Relaxed surfaces of BTi3N2Pd2Au (P2/m)

Miller indices refer to the conventional cell with roughly a = 5.1 Å, b = 2.9 Å, c = 28.5 Å, beta = 90.0°. A slab's termination, or an adsorbate's site, needn't be the most stable one. Unless it was free, the lattice is the bulk crystal's, which may come from another functional.

A (001) slab (4 Au, 4 B, 8 N, 8 Pd and 12 Ti atoms), relaxed in r2SCAN with the first 26 atoms held:
36
Lattice="2.9513 0 0 0 5.0971 0 0 0 40.9699" pbc="T T F"
Au 1.476 0.808 11.836
Pd 0 3.358 11.829
Au 1.476 2.556 14.067
Pd 0 5.076 14.078
Pd 0 1.679 16.353
Pd 1.476 4.256 16.35
Ti 1.476 0.851 18.426
Ti 0 3.399 18.419
N 0 0 19.603
N 1.476 2.551 19.602
Ti 0 1.702 20.822
Ti 1.476 4.248 20.821
N 1.476 0.85 22.062
N 0 3.398 22.063
Ti 0 5.096 23.35
Ti 1.476 2.547 23.351
B 0 1.699 24.94
B 1.476 4.247 24.941
B 1.476 0.85 25.029
B 0 3.398 25.03
Ti 0 0.001 26.621
Ti 1.476 2.55 26.62
N 0 1.699 27.907
N 1.476 4.247 27.908
Ti 1.476 0.849 29.149
Ti 0 3.395 29.148
Au 1.476 2.424 7.346
Pd 0 5.012 7.385
Pd 0 1.634 9.605
Au 1.476 4.183 9.598
N 1.476 2.548 30.368
N 0 5.096 30.368
Ti 0 1.699 31.544
Ti 1.476 4.247 31.544
Pd 1.476 0.853 33.584
Pd 0 3.402 33.584

A (103) slab (12 Au, 12 B, 24 N, 24 Pd and 36 Ti atoms), relaxed in r2SCAN:
108
Lattice="2.9513 0 0 0 32.3285 0 0 0 28.0362" pbc="T T F"
N 1.476 19.285 7.224
Ti 0 17.916 7.272
Ti 0 20.761 7.61
Pd 1.476 15.785 7.705
N 1.476 22.244 7.661
B 1.476 25.471 7.922
Ti 0 23.721 7.953
Pd 0 13.372 8.085
Au 1.476 11.007 8.445
B 0 26.04 8.469
Ti 1.476 27.848 8.757
N 0 29.345 8.801
Pd 0 8.645 8.922
Ti 1.476 30.747 9.174
N 0 32.286 9.2
Au 1.476 6.284 9.287
Ti 1.476 19.012 9.392
Ti 1.476 1.334 9.52
Pd 0 3.733 9.52
N 0 20.487 9.587
Pd 0 16.893 9.784
Ti 1.476 21.954 9.805
N 0 23.437 9.968
Au 1.476 14.45 10.19
Ti 1.476 24.956 10.201
B 0 26.722 10.174
Pd 0 12.078 10.612
B 1.476 27.192 10.924
Au 1.476 9.716 11.05
Ti 0 28.97 10.981
N 1.476 30.521 11.133
Ti 0 32.045 11.368
N 1.476 1.176 11.546
Pd 0 7.33 11.456
Ti 0 20.213 11.615
Ti 0 2.614 11.759
Pd 1.476 4.919 11.771
Pd 1.476 18.01 11.907
N 1.476 21.641 11.884
Ti 0 23.125 12.073
Pd 0 15.596 12.306
N 1.476 24.592 12.3
Ti 0 26.121 12.46
B 1.476 27.908 12.511
Au 1.476 13.204 12.742
Pd 0 10.827 13.175
B 0 28.378 13.239
Ti 1.476 30.193 13.272
N 0 31.711 13.448
Ti 1.476 0.879 13.631
Au 1.476 8.455 13.609
N 0 2.352 13.865
Pd 0 6.002 13.949
Ti 1.476 21.374 13.93
Ti 1.476 3.774 14.106
Pd 0 19.146 14.087
N 0 22.796 14.172
Au 1.476 16.692 14.427
Ti 1.476 24.269 14.406
N 0 25.765 14.588
Ti 1.476 27.283 14.764
B 0 29.099 14.797
Pd 0 14.321 14.861
Au 1.476 11.944 15.294
B 1.476 29.569 15.526
Ti 0 31.356 15.576
N 1.476 0.556 15.736
Pd 0 9.551 15.73
Ti 0 2.023 15.963
Pd 1.476 7.138 16.129
N 1.476 3.507 16.152
Pd 1.476 20.229 16.266
Ti 0 22.534 16.277
Ti 0 4.935 16.422
N 1.476 23.971 16.49
Pd 0 17.817 16.58
Ti 0 25.431 16.669
N 1.476 26.955 16.903
Au 1.476 15.432 16.987
Ti 0 28.507 17.055
B 1.476 30.285 17.112
Pd 0 13.069 17.424
Ti 1.476 0.192 17.835
Au 1.476 10.698 17.846
B 0 30.754 17.862
N 0 1.711 18.068
Ti 1.476 3.194 18.231
Pd 0 8.255 18.252
N 0 4.661 18.449
Pd 0 21.415 18.516
Ti 1.476 23.814 18.517
Ti 1.476 6.136 18.644
Au 1.476 18.864 18.749
N 0 25.19 18.836
Ti 1.476 26.729 18.862
Pd 0 16.503 19.114
N 0 28.131 19.235
Ti 1.476 29.628 19.279
Au 1.476 14.141 19.591
B 0 31.436 19.567
Pd 0 11.775 19.951
Ti 0 1.427 20.083
B 1.476 32.005 20.114
Pd 1.476 9.363 20.331
N 1.476 2.904 20.375
Ti 0 4.387 20.426
N 1.476 5.863 20.812
Ti 0 7.232 20.765

A (001) slab with F added as an adsorbate (8 Au, 8 B, 1 F, 16 N, 16 Pd and 24 Ti atoms), relaxed in r2SCAN with the first 60 atoms held:
73
Lattice="2.9513 5.0971 0 -2.9513 5.0971 0 0 0 40.9699" pbc="T T F"
Pd 0 5.013 6.135
Au -1.476 7.522 6.096
Au 1.476 7.522 6.096
Pd 0 10.11 6.135
Au -1.476 4.183 8.348
Au 1.476 4.183 8.348
Pd 0 1.634 8.355
Pd 0 6.731 8.355
Pd 0 3.358 10.579
Au -1.476 5.905 10.586
Au 1.476 5.905 10.586
Pd 0 8.455 10.579
Au -1.476 2.556 12.817
Au 1.476 2.556 12.817
Pd 0 5.076 12.828
Pd 0 10.173 12.828
Pd 0 1.679 15.103
Pd -1.476 4.256 15.1
Pd 1.476 4.256 15.1
Pd 0 6.776 15.103
Ti 0 3.399 17.169
Ti -1.476 5.948 17.176
Ti 1.476 5.948 17.176
Ti 0 8.496 17.169
N 0 0 18.353
N -1.476 2.551 18.352
N 1.476 2.551 18.352
N 0 5.097 18.353
Ti 0 1.702 19.572
Ti -1.476 4.248 19.571
Ti 1.476 4.248 19.571
Ti 0 6.799 19.572
N 0 3.398 20.813
N -1.476 5.947 20.812
N 1.476 5.947 20.812
N 0 8.495 20.813
Ti 0 5.096 22.1
Ti -1.476 7.644 22.101
Ti 1.476 7.644 22.101
Ti 0 10.193 22.1
B 0 1.699 23.69
B -1.476 4.247 23.691
B 1.476 4.247 23.691
B 0 6.796 23.69
B 0 3.398 23.78
B -1.476 5.947 23.779
B 1.476 5.947 23.779
B 0 8.495 23.78
Ti 0 0.001 25.371
Ti -1.476 2.55 25.37
Ti 1.476 2.55 25.37
Ti 0 5.098 25.371
N 0 1.699 26.657
N -1.476 4.247 26.658
N 1.476 4.247 26.658
N 0 6.796 26.657
Ti 0 3.395 27.898
Ti -1.476 5.946 27.899
Ti 1.476 5.946 27.899
Ti 0 8.492 27.898
N -1.476 2.548 29.117
N 1.476 2.549 29.117
N 0.001 5.096 29.117
N 2.951 5.096 29.117
Ti 0.006 1.696 30.287
Ti 1.476 4.248 30.325
Ti -1.476 4.255 30.286
Ti -0.006 6.793 30.287
Pd -0.044 3.376 32.315
Pd -1.476 5.95 32.303
Pd 1.476 5.998 32.315
Pd 0.044 8.473 32.315
F -1.476 2.554 33.954

A (001) slab with F added as an adsorbate (8 Au, 8 B, 1 F, 16 N, 16 Pd and 24 Ti atoms), relaxed in r2SCAN with the first 60 atoms held:
73
Lattice="2.9513 5.0971 0 -2.9513 5.0971 0 0 0 40.9699" pbc="T T F"
Pd 0 5.013 6.135
Au -1.476 7.522 6.096
Au 1.476 7.522 6.096
Pd 0 10.11 6.135
Au -1.476 4.183 8.348
Au 1.476 4.183 8.348
Pd 0 1.634 8.355
Pd 0 6.731 8.355
Pd 0 3.358 10.579
Au -1.476 5.905 10.586
Au 1.476 5.905 10.586
Pd 0 8.455 10.579
Au -1.476 2.556 12.817
Au 1.476 2.556 12.817
Pd 0 5.076 12.828
Pd 0 10.173 12.828
Pd 0 1.679 15.103
Pd -1.476 4.256 15.1
Pd 1.476 4.256 15.1
Pd 0 6.776 15.103
Ti 0 3.399 17.169
Ti -1.476 5.948 17.176
Ti 1.476 5.948 17.176
Ti 0 8.496 17.169
N 0 0 18.353
N -1.476 2.551 18.352
N 1.476 2.551 18.352
N 0 5.097 18.353
Ti 0 1.702 19.572
Ti -1.476 4.248 19.571
Ti 1.476 4.248 19.571
Ti 0 6.799 19.572
N 0 3.398 20.813
N -1.476 5.947 20.812
N 1.476 5.947 20.812
N 0 8.495 20.813
Ti 0 5.096 22.1
Ti -1.476 7.644 22.101
Ti 1.476 7.644 22.101
Ti 0 10.193 22.1
B 0 1.699 23.69
B -1.476 4.247 23.691
B 1.476 4.247 23.691
B 0 6.796 23.69
B 0 3.398 23.78
B -1.476 5.947 23.779
B 1.476 5.947 23.779
B 0 8.495 23.78
Ti 0 0.001 25.371
Ti -1.476 2.55 25.37
Ti 1.476 2.55 25.37
Ti 0 5.098 25.371
N 0 1.699 26.657
N -1.476 4.247 26.658
N 1.476 4.247 26.658
N 0 6.796 26.657
Ti 0 3.395 27.898
Ti -1.476 5.946 27.899
Ti 1.476 5.946 27.899
Ti 0 8.492 27.898
N -1.476 2.549 29.118
N 1.476 2.548 29.118
N -2.95 5.096 29.117
N -0.001 5.096 29.117
Ti 0.012 1.706 30.306
Ti -1.476 4.248 30.27
Ti 1.476 4.235 30.306
Ti -0.012 6.803 30.306
Pd -0.047 3.427 32.312
Pd -1.476 5.895 32.311
Pd 1.476 5.948 32.312
Pd 0.047 8.524 32.312
F -1.476 4.249 33.967

A (001) slab with F added as an adsorbate (8 Au, 8 B, 1 F, 16 N, 16 Pd and 24 Ti atoms), relaxed in r2SCAN with the first 60 atoms held:
73
Lattice="2.9513 5.0971 0 -2.9513 5.0971 0 0 0 40.9699" pbc="T T F"
Pd 0 5.013 6.135
Au -1.476 7.522 6.096
Au 1.476 7.522 6.096
Pd 0 10.11 6.135
Au -1.476 4.183 8.348
Au 1.476 4.183 8.348
Pd 0 1.634 8.355
Pd 0 6.731 8.355
Pd 0 3.358 10.579
Au -1.476 5.905 10.586
Au 1.476 5.905 10.586
Pd 0 8.455 10.579
Au -1.476 2.556 12.817
Au 1.476 2.556 12.817
Pd 0 5.076 12.828
Pd 0 10.173 12.828
Pd 0 1.679 15.103
Pd -1.476 4.256 15.1
Pd 1.476 4.256 15.1
Pd 0 6.776 15.103
Ti 0 3.399 17.169
Ti -1.476 5.948 17.176
Ti 1.476 5.948 17.176
Ti 0 8.496 17.169
N 0 0 18.353
N -1.476 2.551 18.352
N 1.476 2.551 18.352
N 0 5.097 18.353
Ti 0 1.702 19.572
Ti -1.476 4.248 19.571
Ti 1.476 4.248 19.571
Ti 0 6.799 19.572
N 0 3.398 20.813
N -1.476 5.947 20.812
N 1.476 5.947 20.812
N 0 8.495 20.813
Ti 0 5.096 22.1
Ti -1.476 7.644 22.101
Ti 1.476 7.644 22.101
Ti 0 10.193 22.1
B 0 1.699 23.69
B -1.476 4.247 23.691
B 1.476 4.247 23.691
B 0 6.796 23.69
B 0 3.398 23.78
B -1.476 5.947 23.779
B 1.476 5.947 23.779
B 0 8.495 23.78
Ti 0 0.001 25.371
Ti -1.476 2.55 25.37
Ti 1.476 2.55 25.37
Ti 0 5.098 25.371
N 0 1.699 26.657
N -1.476 4.247 26.658
N 1.476 4.247 26.658
N 0 6.796 26.657
Ti 0 3.395 27.898
Ti -1.476 5.946 27.899
Ti 1.476 5.946 27.899
Ti 0 8.492 27.898
N -1.476 2.548 29.118
N -2.951 5.097 29.117
N -0.001 5.097 29.117
N -1.476 7.645 29.117
Ti 0.007 1.695 30.297
Ti 1.476 4.248 30.294
Ti -1.476 4.255 30.297
Ti -0.007 6.792 30.297
Pd -0.003 3.399 32.322
Pd -1.476 5.949 32.287
Pd 1.476 5.953 32.322
Pd 0.003 8.496 32.322
F -1.476 5.957 34.273
